Relaxed structures: C2/c Y2SiO5(20-1) on Pnma Ca3SiO(100)

2 cells of Y2SiO5(20-1) on 2 of Ca3SiO(100), with [010] along [001]; the film is strained by +4.9% and −0.8% in the plane and −1.2% along its normal. The learned potential PET-MAD placed the film on the substrate, for up to three pairs of terminations. DFT then relaxed up to 6 Å on each side of the interface, with the rest of the substrate held and the rest of the film rigid, and the same atoms of each slab alone.

The interface (84 Ca, 148 O, 52 Si and 48 Y atoms), relaxed in r2SCAN+rVV10:
332
Lattice="6.652 0 0 0 18.749 0 0 0 57.6" pbc="T T F"
Ca 5.628 0.009 6.978
Ca 0.983 4.698 6.963
Ca 5.628 9.383 6.978
Ca 0.983 14.072 6.963
Ca 3.203 2.325 8.131
O 2.995 4.676 8.127
Ca 3.449 6.996 8.135
O 3.622 9.363 8.145
Ca 3.203 11.7 8.131
O 2.995 14.05 8.127
Ca 3.449 16.371 8.135
O 3.622 18.738 8.145
Si 0.02 2.321 8.39
Si 6.605 7.003 8.387
Si 0.02 11.696 8.39
Si 6.605 16.378 8.387
Ca 1.603 9.251 9.648
Ca 1.603 18.625 9.648
Ca 5.02 4.564 9.707
Ca 5.02 13.938 9.707
Ca 4.888 0.121 10.038
Ca 1.727 4.808 10
Ca 4.888 9.495 10.038
Ca 1.727 14.183 10
Ca 0.203 2.337 11.523
Si 3.336 2.372 11.531
O 6.641 4.684 11.54
Ca 6.446 7.028 11.525
Si 3.318 7.051 11.505
O 0.016 9.372 11.537
Ca 0.203 11.711 11.523
Si 3.336 11.746 11.531
O 6.641 14.058 11.54
Si 3.318 16.425 11.505
Ca 6.446 16.402 11.525
O 0.016 18.747 11.537
Ca 1.707 4.842 13.114
Ca 1.707 9.219 13.114
Ca 1.707 14.217 13.114
Ca 1.707 18.594 13.114
Ca 5.033 0.155 13.202
Ca 5.033 4.532 13.202
Ca 5.033 9.53 13.202
Ca 5.033 13.907 13.202
O 3.326 0 14.816
Ca 3.108 2.344 14.813
Si 6.649 2.344 14.832
O 3.326 4.687 14.816
Si 0.003 7.031 14.8
Ca 3.544 7.031 14.819
O 3.326 9.374 14.816
Ca 3.108 11.718 14.813
Si 6.649 11.718 14.832
O 3.326 14.062 14.816
Si 0.003 16.405 14.8
Ca 3.544 16.405 14.819
Ca 1.619 4.842 16.43
Ca 1.619 9.219 16.43
Ca 1.619 14.217 16.43
Ca 1.619 18.594 16.43
Ca 4.945 0.155 16.518
Ca 4.945 4.532 16.518
Ca 4.945 9.53 16.518
Ca 4.945 13.907 16.518
O 0 0 18.132
Ca 0.218 2.344 18.129
Si 3.329 2.344 18.148
O 0 4.687 18.132
Si 3.323 7.031 18.116
Ca 6.434 7.031 18.135
O 0 9.374 18.132
Ca 0.218 11.718 18.129
Si 3.329 11.718 18.148
O 0 14.062 18.132
Si 3.323 16.405 18.116
Ca 6.434 16.405 18.135
Ca 1.707 4.842 19.746
Ca 1.707 9.219 19.746
Ca 1.707 14.217 19.746
Ca 1.707 18.594 19.746
Ca 5.033 0.155 19.835
Ca 5.033 4.532 19.835
Ca 5.033 9.53 19.835
Ca 5.033 13.907 19.835
O 3.326 0 21.448
Ca 3.108 2.344 21.445
O 3.326 4.687 21.448
Si 0.003 7.031 21.432
O 3.326 9.374 21.448
Ca 3.108 11.718 21.445
O 3.326 14.062 21.448
Si 0.003 16.405 21.432
Si 6.649 2.344 21.465
Ca 3.544 7.031 21.451
Si 6.649 11.718 21.465
Ca 3.544 16.405 21.451
Ca 1.619 4.842 23.062
Ca 1.619 9.219 23.062
Ca 1.619 14.217 23.062
Ca 1.619 18.594 23.062
Ca 4.945 0.155 23.151
Ca 4.945 4.532 23.151
Ca 4.945 9.53 23.151
Ca 4.945 13.907 23.151
Si 3.316 7.007 24.747
O 6.647 9.366 24.732
Ca 0.049 11.722 24.678
Si 3.323 11.724 24.666
O 6.643 14.092 24.716
Ca 0.266 2.338 24.763
Si 3.329 2.289 24.753
O 6.631 4.697 24.765
Ca 6.489 7.046 24.789
Ca 6.487 16.4 24.794
Si 3.287 16.47 24.803
O 6.608 18.739 24.837
Ca 4.801 4.495 26.227
Ca 1.826 9.458 26.202
Ca 1.839 13.972 26.151
Ca 4.83 0.102 26.31
Ca 5.155 13.998 26.625
Ca 1.493 4.818 26.658
Ca 5.183 9.489 26.672
Ca 1.444 18.607 26.745
Si 0.06 11.768 27.717
Si 0.054 2.395 27.823
Ca 3.406 7.094 27.856
O 3.215 14.038 27.945
O 3.415 4.727 28.02
O 3.234 9.422 27.981
Ca 3.362 16.305 27.993
Ca 3.428 11.762 28.124
Ca 3.013 2.368 28.22
Si 0.056 7.148 28.151
Si 6.469 16.418 28.172
O 3.204 18.579 28.698
Ca 5.226 4.532 29.344
Ca 1.361 14.066 29.262
Ca 1.495 9.628 29.392
Ca 5.453 0.265 29.505
O 4.405 2.361 30.009
O 2.139 11.777 30.308
O 2.749 15.684 30.618
Y 2.408 17.947 30.773
Y 4.949 15.222 30.914
Y 1.408 5.7 31.032
O 5.821 6.005 31.029
Y 5.636 8.203 31.123
O 0.335 13.547 31.304
O 4.621 17.616 31.284
O 0.308 0.04 31.422
O 1.193 8.206 31.357
O 6.222 10.906 31.418
Si 0.824 11.959 31.352
Si 3.797 2.535 31.473
O 3.657 9.349 31.464
O 3.212 4.072 31.618
O 2.668 1.399 31.761
O 3.172 6.793 32.012
Y 3.966 11.619 32.019
Y 0.654 2.264 32.131
Si 2.604 8.321 32.183
O 6.527 16.183 32.176
Si 5.978 17.723 32.202
O 5.042 2.426 32.536
O 3.972 13.881 32.488
Y 1.776 14.889 32.537
O 0.562 4.473 32.659
O 1.742 11.819 32.701
Y 4.799 5.311 32.775
O 5.56 7.447 33.338
O 2.307 16.933 33.267
O 2.383 8.778 33.708
O 5.724 18.244 33.701
O 4.025 11.539 34.234
O 0.66 2.164 34.284
Y 5.032 1.479 34.594
Y 1.694 10.819 34.591
O 5.34 4.278 34.748
O 1.981 13.888 34.651
Y 0.897 4.403 34.847
Si 6.064 7.802 34.832
Y 4.196 13.784 34.806
Si 2.735 17.21 34.803
O 2.994 5.391 34.931
O 6.616 9.34 35.022
O 6.198 14.767 35.051
O 3.301 18.744 35.052
O 0.526 6.708 35.338
O 3.847 16.111 35.294
O 3.376 2.8 35.516
O 0.135 12.183 35.511
Y 2.579 7.649 35.626
Si 0.674 13.736 35.624
Y 5.894 17.018 35.609
Si 3.993 4.306 35.658
O 4.794 7.761 35.874
O 1.468 17.135 35.874
Y 1.694 1.238 36.024
Y 5.019 10.612 36.024
O 6.097 0.539 36.215
O 2.771 9.914 36.215
O 1.04 3.337 36.882
O 4.366 12.711 36.882
O 4.369 4.752 37.149
O 1.043 14.126 37.149
O 2.778 7.554 37.818
O 6.104 16.929 37.818
Y 5.022 6.851 38.003
Y 1.696 16.226 38.003
O 1.473 0.345 38.156
O 4.799 9.72 38.156
Y 5.91 0.454 38.409
Si 0.665 3.783 38.395
Y 2.584 9.829 38.409
Si 3.991 13.157 38.395
O 3.86 1.396 38.522
O 0.111 5.323 38.529
O 0.534 10.771 38.522
O 3.437 14.698 38.529
O 6.244 2.718 39.014
O 0.011 8.164 38.997
O 2.918 12.092 39.014
O 3.337 17.538 38.997
Si 2.785 0.33 39.133
Y 4.191 3.661 39.123
Si 6.111 9.704 39.133
Y 0.865 13.036 39.123
O 1.977 3.773 39.372
O 5.303 13.147 39.372
Y 1.752 6.636 39.522
Y 5.079 16.011 39.522
O 3.999 5.937 39.712
O 0.673 15.312 39.712
O 2.405 8.733 40.379
O 5.731 18.108 40.379
O 2.405 0.772 40.647
O 5.731 10.146 40.647
O 3.995 3.575 41.315
O 0.669 12.949 41.315
Y 1.747 2.87 41.5
Y 5.074 12.245 41.5
O 1.972 5.74 41.653
O 5.298 15.115 41.653
Y 4.187 5.848 41.907
Si 2.78 9.181 41.892
Y 0.861 15.222 41.907
Si 6.106 18.555 41.892
O 0.011 1.345 42.022
O 6.238 6.792 42.021
O 3.337 10.72 42.022
O 2.912 16.166 42.021
O 0.107 4.185 42.496
O 3.851 8.116 42.514
O 3.433 13.559 42.496
O 0.525 17.49 42.514
Si 0.661 5.725 42.632
Y 5.904 9.057 42.621
Si 3.987 15.1 42.632
Y 2.578 18.431 42.621
O 1.468 9.177 42.87
O 4.794 18.551 42.87
Y 5.019 2.654 43.02
Y 1.694 12.028 43.02
O 2.771 1.955 43.211
O 6.097 11.33 43.211
O 4.366 4.753 43.877
O 1.04 14.127 43.877
O 1.043 6.168 44.145
O 4.369 15.542 44.145
O 6.104 8.97 44.814
O 2.778 18.345 44.814
Y 1.696 8.267 44.998
Y 5.022 17.642 44.998
O 4.799 1.761 45.152
O 1.473 11.135 45.152
Y 2.584 1.87 45.404
Si 3.991 5.199 45.391
Y 5.91 11.245 45.404
Si 0.665 14.573 45.391
O 0.534 2.812 45.518
O 3.437 6.739 45.524
O 3.86 12.187 45.518
O 0.111 16.114 45.524
O 0.066 0.205 45.813
O 3.392 9.579 45.813
O 2.864 4.136 45.908
O 6.19 13.511 45.908
Si 6.137 1.71 46.105
Y 0.823 5.03 46.05
Si 2.811 11.085 46.105
Y 4.149 14.405 46.05
O 5.257 5.13 46.439
O 1.931 14.504 46.439
Y 5.004 8.053 46.558
Y 1.678 17.427 46.558
O 0.607 7.321 46.707
O 3.933 16.695 46.707
O 2.488 0.696 47.38
O 5.814 10.071 47.38
O 5.929 2.036 47.67
O 2.603 11.411 47.67
O 3.283 7.931 48.194
O 6.609 17.305 48.194
O 0.786 4.969 48.296
O 4.112 14.343 48.296
O 3.54 2.801 48.73
Y 5.247 4.261 48.656
Y 1.085 7.259 48.747
O 0.214 12.176 48.73
Y 1.921 13.635 48.656
Y 4.411 16.634 48.747
Si 3.076 1.21 48.807
Si 6.402 10.585 48.807
O 5.511 6.862 49.135
O 2.186 16.236 49.135
O 4.21 0.154 49.312
O 0.884 9.528 49.312
Si 3.95 7.183 49.541
Si 0.624 16.558 49.541
Y 6.371 0.883 49.586
Y 3.045 10.257 49.586
O 3.222 5.678 49.668
O 6.548 15.053 49.668
O 1.833 1.428 49.837
Y 1.785 3.763 49.75
O 5.159 10.803 49.837
Y 5.112 13.138 49.75
O 6.374 3.137 50.144
O 3.048 12.512 50.144
O 3.498 8.249 50.648
O 0.172 17.624 50.648

The strained slab of C2/c Y2SiO5(20-1) alone (120 O, 24 Si and 48 Y atoms), relaxed in r2SCAN+rVV10:
192
Lattice="6.652 0 0 0 18.749 0 0 0 33.6" pbc="T T F"
O 3.432 1.277 6.712
O 0.104 10.652 6.714
O 6.377 6.381 7.138
O 3.051 15.756 7.138
O 1.842 8.102 7.436
O 5.169 17.477 7.436
O 3.26 3.898 7.602
Y 1.79 5.769 7.558
O 6.588 13.274 7.602
Y 5.117 15.144 7.558
Y 6.369 8.603 7.716
Y 3.044 17.978 7.716
Si 3.929 2.37 7.778
Si 0.603 11.745 7.779
O 4.227 9.364 7.998
O 0.901 18.739 7.998
O 5.506 2.651 8.146
O 2.18 12.023 8.146
Si 3.069 8.324 8.486
Si 6.396 17.699 8.486
Y 1.069 2.268 8.551
Y 5.24 5.251 8.62
O 3.545 6.736 8.575
Y 4.394 11.641 8.551
Y 1.915 14.626 8.62
O 0.22 16.111 8.576
O 0.778 4.555 8.997
O 4.104 13.928 8.996
O 3.262 1.703 9.158
O 6.587 11.079 9.159
O 5.996 7.429 9.636
O 2.671 16.803 9.636
O 2.458 8.846 9.896
O 5.785 18.221 9.896
O 0.583 2.211 10.582
O 3.909 11.585 10.582
Y 4.991 1.504 10.751
O 5.194 4.375 10.815
Y 1.665 10.878 10.751
O 1.868 13.749 10.815
Si 6.147 7.788 11.204
Si 2.821 17.163 11.205
Y 0.762 4.502 11.258
Y 4.089 13.876 11.258
O 2.806 5.378 11.365
O 6.133 14.753 11.365
O 0.074 9.302 11.452
O 3.4 18.676 11.452
O 3.444 2.767 11.86
Si 3.935 4.329 11.886
O 0.497 6.692 11.883
Y 2.561 7.685 11.885
O 0.119 12.141 11.861
Si 0.609 13.703 11.886
O 3.823 16.067 11.883
Y 5.888 17.059 11.885
O 4.791 7.762 12.117
O 1.465 17.137 12.117
Y 1.69 1.239 12.267
Y 5.016 10.614 12.267
O 6.094 0.541 12.458
O 2.768 9.915 12.458
O 1.037 3.338 13.124
O 4.363 12.713 13.124
O 4.366 4.753 13.391
O 1.04 14.128 13.391
O 2.775 7.556 14.061
O 6.101 16.93 14.061
Y 5.019 6.853 14.245
Y 1.693 16.227 14.245
O 1.47 0.347 14.398
O 4.796 9.721 14.398
Si 0.662 3.784 14.637
Si 3.988 13.159 14.637
Y 5.907 0.456 14.651
Y 2.581 9.83 14.651
O 3.857 1.398 14.765
O 0.108 5.325 14.771
O 0.531 10.772 14.765
O 3.434 14.699 14.771
O 0.008 8.165 15.24
O 3.334 17.54 15.24
O 6.241 2.72 15.256
O 2.915 12.094 15.256
Si 2.781 0.331 15.376
Y 4.188 3.663 15.366
Si 6.107 9.706 15.376
Y 0.862 13.037 15.366
O 1.974 3.774 15.614
O 5.3 13.149 15.614
Y 1.749 6.638 15.765
Y 5.075 16.012 15.765
O 3.996 5.939 15.955
O 0.67 15.313 15.955
O 2.402 8.735 16.622
O 5.728 18.109 16.622
O 2.401 0.773 16.889
O 5.727 10.148 16.889
O 3.992 3.576 17.558
O 0.666 12.951 17.558
Y 1.744 2.872 17.743
Y 5.07 12.246 17.743
O 1.969 5.742 17.895
O 5.295 15.116 17.895
Y 4.184 5.849 18.15
Si 2.777 9.182 18.134
Y 0.858 15.224 18.15
Si 6.103 18.556 18.134
O 0.008 1.347 18.264
O 6.235 6.793 18.263
O 3.334 10.721 18.264
O 2.909 16.168 18.263
O 0.104 4.186 18.738
O 3.43 13.561 18.738
O 3.848 8.117 18.756
O 0.522 17.492 18.756
Si 0.658 5.727 18.874
Y 5.901 9.058 18.863
Si 3.984 15.101 18.874
Y 2.575 18.433 18.863
O 1.465 9.178 19.112
O 4.791 18.553 19.112
Y 5.016 2.655 19.262
Y 1.69 12.029 19.262
O 2.768 1.957 19.453
O 6.094 11.331 19.453
O 4.363 4.754 20.12
O 1.037 14.129 20.12
O 1.04 6.169 20.387
O 4.366 15.544 20.387
O 6.101 8.972 21.056
O 2.775 18.346 21.056
Y 1.693 8.269 21.241
Y 5.019 17.643 21.241
O 4.796 1.762 21.394
O 1.47 11.137 21.394
Y 2.581 1.872 21.647
Si 3.988 5.2 21.633
Y 5.907 11.246 21.647
Si 0.662 14.575 21.633
O 0.531 2.813 21.761
O 3.434 6.741 21.767
O 3.857 12.188 21.761
O 0.108 16.115 21.767
O 0.063 0.206 22.056
O 3.389 9.581 22.056
O 2.861 4.138 22.151
O 6.187 13.512 22.151
Si 6.134 1.712 22.348
Y 0.82 5.032 22.293
Si 2.808 11.086 22.348
Y 4.146 14.406 22.293
O 5.253 5.131 22.682
O 1.927 14.506 22.682
Y 5.001 8.055 22.8
Y 1.675 17.429 22.8
O 0.604 7.322 22.95
O 3.93 16.697 22.95
O 2.485 0.698 23.622
O 5.811 10.072 23.622
O 5.926 2.038 23.912
O 2.6 11.412 23.912
O 3.28 7.932 24.436
O 6.606 17.307 24.436
O 0.783 4.97 24.538
O 4.109 14.345 24.538
Y 5.244 4.262 24.898
Y 1.918 13.637 24.898
Si 3.073 1.212 25.05
O 3.537 2.803 24.973
Y 1.082 7.261 24.989
Si 6.399 10.586 25.05
O 0.211 12.177 24.973
Y 4.408 16.635 24.989
O 5.508 6.864 25.377
O 2.182 16.238 25.377
O 4.207 0.155 25.554
O 0.881 9.53 25.554
Y 6.368 0.884 25.828
Si 3.947 7.185 25.784
Y 3.042 10.259 25.828
Si 0.621 16.559 25.784
O 3.219 5.679 25.911
O 6.545 15.054 25.911
Y 1.782 3.765 25.993
Y 5.108 13.139 25.993
O 1.83 1.43 26.08
O 5.156 10.804 26.08
O 6.37 3.139 26.387
O 3.045 12.513 26.387
O 3.495 8.251 26.891
O 0.169 17.625 26.891

The interface (84 Ca, 148 O, 52 Si and 48 Y atoms), relaxed in r2SCAN+rVV10:
332
Lattice="6.652 0 0 0 18.749 0 0 0 57.6" pbc="T T F"
Ca 5.477 0.033 6.982
Ca 5.481 4.658 6.983
Ca 5.477 9.407 6.982
Ca 5.481 14.033 6.983
Ca 3.089 2.345 8.11
Ca 3.089 11.72 8.11
O 3.501 0.025 8.189
O 3.502 4.664 8.188
Ca 3.345 7.03 8.224
O 3.501 9.399 8.189
O 3.502 14.038 8.188
Ca 3.345 16.405 8.224
Si 6.562 2.344 8.424
Si 6.503 7.036 8.369
Si 6.562 11.719 8.424
Si 6.503 16.411 8.369
Ca 1.514 4.781 9.638
Ca 1.516 9.281 9.637
Ca 1.514 14.156 9.638
Ca 1.516 18.656 9.637
Ca 4.82 0.141 10.067
Ca 4.82 4.543 10.067
Ca 4.82 9.516 10.067
Ca 4.82 13.918 10.067
O 6.646 0.004 11.543
Ca 0.231 2.344 11.545
O 6.646 4.683 11.543
Si 3.283 7.032 11.508
Ca 6.483 7.031 11.517
O 6.646 9.379 11.543
Ca 0.231 11.719 11.545
O 6.646 14.057 11.543
Si 3.283 16.406 11.508
Ca 6.483 16.405 11.517
Si 3.294 2.345 11.582
Si 3.294 11.719 11.582
Ca 1.707 4.842 13.123
Ca 1.707 9.219 13.123
Ca 1.707 14.217 13.123
Ca 1.707 18.594 13.123
Ca 5.033 0.155 13.212
Ca 5.033 4.532 13.212
Ca 5.033 9.53 13.212
Ca 5.033 13.907 13.212
O 3.326 0 14.826
Ca 3.108 2.344 14.823
Si 6.649 2.344 14.842
O 3.326 4.687 14.826
Si 0.003 7.031 14.809
Ca 3.544 7.031 14.829
O 3.326 9.374 14.826
Ca 3.108 11.718 14.823
Si 6.649 11.718 14.842
O 3.326 14.062 14.826
Si 0.003 16.405 14.809
Ca 3.544 16.405 14.829
Ca 1.619 4.842 16.439
Ca 1.619 9.219 16.439
Ca 1.619 14.217 16.439
Ca 1.619 18.594 16.439
Ca 4.945 0.155 16.528
Ca 4.945 4.532 16.528
Ca 4.945 9.53 16.528
Ca 4.945 13.907 16.528
O 0 0 18.142
Ca 0.218 2.344 18.139
O 0 4.687 18.142
Si 3.323 7.031 18.125
Ca 6.434 7.031 18.145
O 0 9.374 18.142
Ca 0.218 11.718 18.139
O 0 14.062 18.142
Si 3.323 16.405 18.125
Ca 6.434 16.405 18.145
Si 3.329 2.344 18.158
Si 3.329 11.718 18.158
Ca 5.033 0.155 19.844
Ca 5.033 4.532 19.844
Ca 1.707 4.842 19.755
Ca 1.707 9.219 19.755
Ca 5.033 9.53 19.844
Ca 5.033 13.907 19.844
Ca 1.707 14.217 19.755
Ca 1.707 18.594 19.755
Si 0.003 7.031 21.441
Si 0.003 16.405 21.441
O 3.326 0 21.458
Ca 3.108 2.344 21.455
Si 6.649 2.344 21.474
O 3.326 4.687 21.458
Ca 3.544 7.031 21.461
O 3.326 9.374 21.458
Ca 3.108 11.718 21.455
Si 6.649 11.718 21.474
O 3.326 14.062 21.458
Ca 3.544 16.405 21.461
Ca 1.619 4.842 23.071
Ca 1.619 9.219 23.071
Ca 1.619 14.217 23.071
Ca 1.619 18.594 23.071
Ca 4.945 0.155 23.16
Ca 4.945 4.532 23.16
Ca 4.945 9.53 23.16
Ca 4.945 13.907 23.16
Si 3.368 16.346 24.627
Ca 6.559 7.011 24.68
O 0.007 14.054 24.737
O 0.063 0.007 24.775
Ca 0.138 2.364 24.797
Si 3.334 2.395 24.752
O 6.617 4.692 24.78
Si 3.227 7.073 24.758
O 6.62 9.361 24.794
Si 3.323 11.618 24.849
Ca 0.165 11.695 24.809
Ca 6.442 16.413 24.756
Ca 2.019 18.599 26.149
Ca 1.814 14.182 26.223
Ca 4.779 4.917 26.355
Ca 4.926 9.255 26.389
Ca 1.569 9.201 26.498
Ca 1.499 4.707 26.634
Ca 5.153 13.864 26.573
Ca 5.466 0.108 26.794
Ca 3.421 2.318 27.822
Si 6.399 7.038 27.799
O 3.495 18.707 27.842
O 3.308 13.982 27.88
Ca 3.843 16.298 27.861
Ca 3.153 11.709 28.045
Si 0.025 11.918 28.049
Si 0.207 16.443 27.951
Si 0.191 2.35 28.188
O 3.433 4.629 28.209
Ca 2.713 6.876 28.687
O 2.658 9.372 28.968
Ca 1.713 14.298 29.392
Ca 2.045 18.258 29.366
Ca 5.436 4.744 29.548
Ca 0.071 9.421 29.459
O 3.049 16.172 29.962
O 1.795 5.961 30.702
O 1.804 1.129 30.921
Y 1.824 3.33 30.881
O 5.196 10.473 30.933
Y 6.164 0.67 31.014
Y 3.048 9.942 31.023
O 3.14 12.497 31.019
Y 5.404 12.701 31.011
O 6.391 3.297 31.37
O 3.893 4.19 31.433
O 0.841 8.395 31.423
Si 3.826 16.237 31.373
O 0.786 13.706 31.5
O 4.985 15.103 31.618
O 4.4 17.774 31.59
Si 0.727 6.764 31.681
O 5.829 6.266 31.829
O 1.311 11.074 32.063
Si 1.878 12.614 32.086
Y 0.344 15.985 32.127
O 4.598 1.699 32.168
Si 5.006 3.277 32.228
Y 3.592 6.398 32.293
O 2.626 16.012 32.476
O 3.884 8.652 32.614
O 0.525 18.182 32.602
Y 2.835 0.374 32.696
Y 6.208 9.757 32.71
O 1.408 6.439 33.13
O 2.153 2.463 33.303
O 5.548 11.879 33.286
O 2.245 13.059 33.601
O 5.24 3.826 33.712
O 0.477 15.825 34.268
O 3.975 6.467 34.367
Y 6.214 5.795 34.486
Y 2.781 15.141 34.52
O 5.919 8.529 34.632
O 2.486 18.003 34.687
Si 1.749 2.728 34.844
Si 5.094 12.139 34.819
Y 3.668 8.677 34.862
Y 0.264 18.103 34.856
O 4.868 0.323 34.969
O 1.6 9.633 34.995
O 1.127 4.216 35.129
O 4.511 13.65 35.079
O 0.662 1.599 35.34
O 4.019 10.991 35.288
O 4.413 16.463 35.472
Y 5.281 2.631 35.621
Y 1.954 11.94 35.59
Si 3.827 17.994 35.622
O 1.072 7.023 35.732
Si 0.553 8.557 35.663
O 3.049 2.68 35.861
O 6.375 12.054 35.861
Y 2.823 5.531 36.011
Y 6.149 14.905 36.011
O 5.071 4.833 36.202
O 1.745 14.207 36.202
O 3.476 7.63 36.868
O 0.15 17.005 36.868
O 0.148 9.045 37.136
O 3.474 18.419 37.136
O 5.065 2.473 37.805
O 1.739 11.848 37.805
Y 2.82 1.77 37.989
Y 6.146 11.145 37.989
O 3.043 4.638 38.142
O 6.37 14.013 38.142
Y 5.259 4.748 38.395
Si 3.851 8.076 38.382
Y 1.933 14.122 38.395
Si 0.525 17.451 38.382
O 1.08 0.242 38.515
O 0.657 5.689 38.509
O 4.406 9.616 38.515
O 3.983 15.064 38.509
O 1.18 3.082 38.984
O 4.925 7.011 39
O 4.506 12.457 38.984
O 1.599 16.386 39
Si 1.732 4.623 39.12
Y 0.325 7.955 39.11
Si 5.058 13.998 39.12
Y 3.651 17.329 39.11
O 2.539 8.066 39.359
O 5.865 17.441 39.359
Y 6.09 1.555 39.509
Y 2.764 10.93 39.509
O 3.844 0.856 39.699
O 0.518 10.23 39.699
O 5.438 3.652 40.366
O 2.112 13.026 40.366
O 2.112 5.065 40.633
O 5.438 14.439 40.633
O 0.521 7.868 41.302
O 3.847 17.242 41.302
Y 2.769 7.164 41.487
Y 6.095 16.538 41.487
O 5.871 0.659 41.64
O 2.545 10.034 41.64
Y 3.655 0.766 41.894
Si 5.063 4.099 41.879
Y 0.329 10.141 41.894
Si 1.737 13.474 41.879
O 1.605 1.711 42.008
O 4.505 5.638 42.008
O 4.931 11.085 42.008
O 1.179 15.013 42.008
O 3.991 3.034 42.5
O 4.41 8.478 42.483
O 0.665 12.409 42.5
O 1.083 17.853 42.483
Si 0.53 0.644 42.619
Y 1.938 3.975 42.608
Si 3.856 10.019 42.619
Y 5.264 13.35 42.608
O 6.375 4.096 42.856
O 3.049 13.47 42.856
Y 6.149 6.947 43.007
Y 2.823 16.321 43.007
O 1.745 6.249 43.198
O 5.071 15.623 43.198
O 0.15 9.046 43.864
O 3.476 18.421 43.864
O 0.148 1.086 44.132
O 3.474 10.461 44.132
O 1.739 3.889 44.801
O 5.065 13.264 44.801
Y 6.146 3.186 44.985
Y 2.82 12.561 44.985
O 6.37 6.054 45.138
O 3.043 15.429 45.138
Si 3.851 0.118 45.377
Y 1.933 6.164 45.391
Si 0.525 9.492 45.377
Y 5.259 15.538 45.391
O 4.406 1.658 45.511
O 3.983 7.105 45.505
O 1.08 11.032 45.511
O 0.657 16.48 45.505
O 4.45 4.498 45.8
O 1.125 13.872 45.8
O 1.653 8.43 45.895
O 4.979 17.804 45.895
Y 3.694 9.323 46.037
Y 0.368 18.698 46.037
Si 5.032 6.004 46.092
Si 1.706 15.378 46.092
O 2.586 0.048 46.426
O 5.912 9.423 46.426
Y 2.839 2.972 46.545
Y 6.165 12.346 46.545
O 0.584 2.24 46.694
O 3.91 11.614 46.694
O 2.029 4.99 47.366
O 5.355 14.364 47.366
O 5.239 6.33 47.656
O 1.913 15.704 47.656
O 4.56 2.849 48.181
O 1.234 12.224 48.181
O 3.73 9.262 48.283
O 0.404 18.637 48.283
Y 5.921 8.554 48.643
Y 2.595 17.928 48.643
Y 0.106 2.178 48.734
O 0.977 7.095 48.717
Y 3.432 11.553 48.734
O 4.303 16.469 48.717
Si 1.44 5.504 48.794
Si 4.766 14.878 48.794
O 2.331 1.781 49.122
O 5.657 11.155 49.122
O 0.306 4.447 49.299
O 3.632 13.822 49.299
Si 3.893 2.102 49.528
Si 0.567 11.477 49.528
Y 4.798 5.176 49.572
Y 1.472 14.551 49.572
O 4.62 0.597 49.655
Y 2.731 8.057 49.737
O 1.294 9.971 49.655
Y 6.057 17.431 49.737
O 2.684 5.722 49.824
O 6.01 15.096 49.824
O 4.795 7.431 50.131
O 1.469 16.805 50.131
O 4.345 3.168 50.635
O 1.019 12.543 50.635
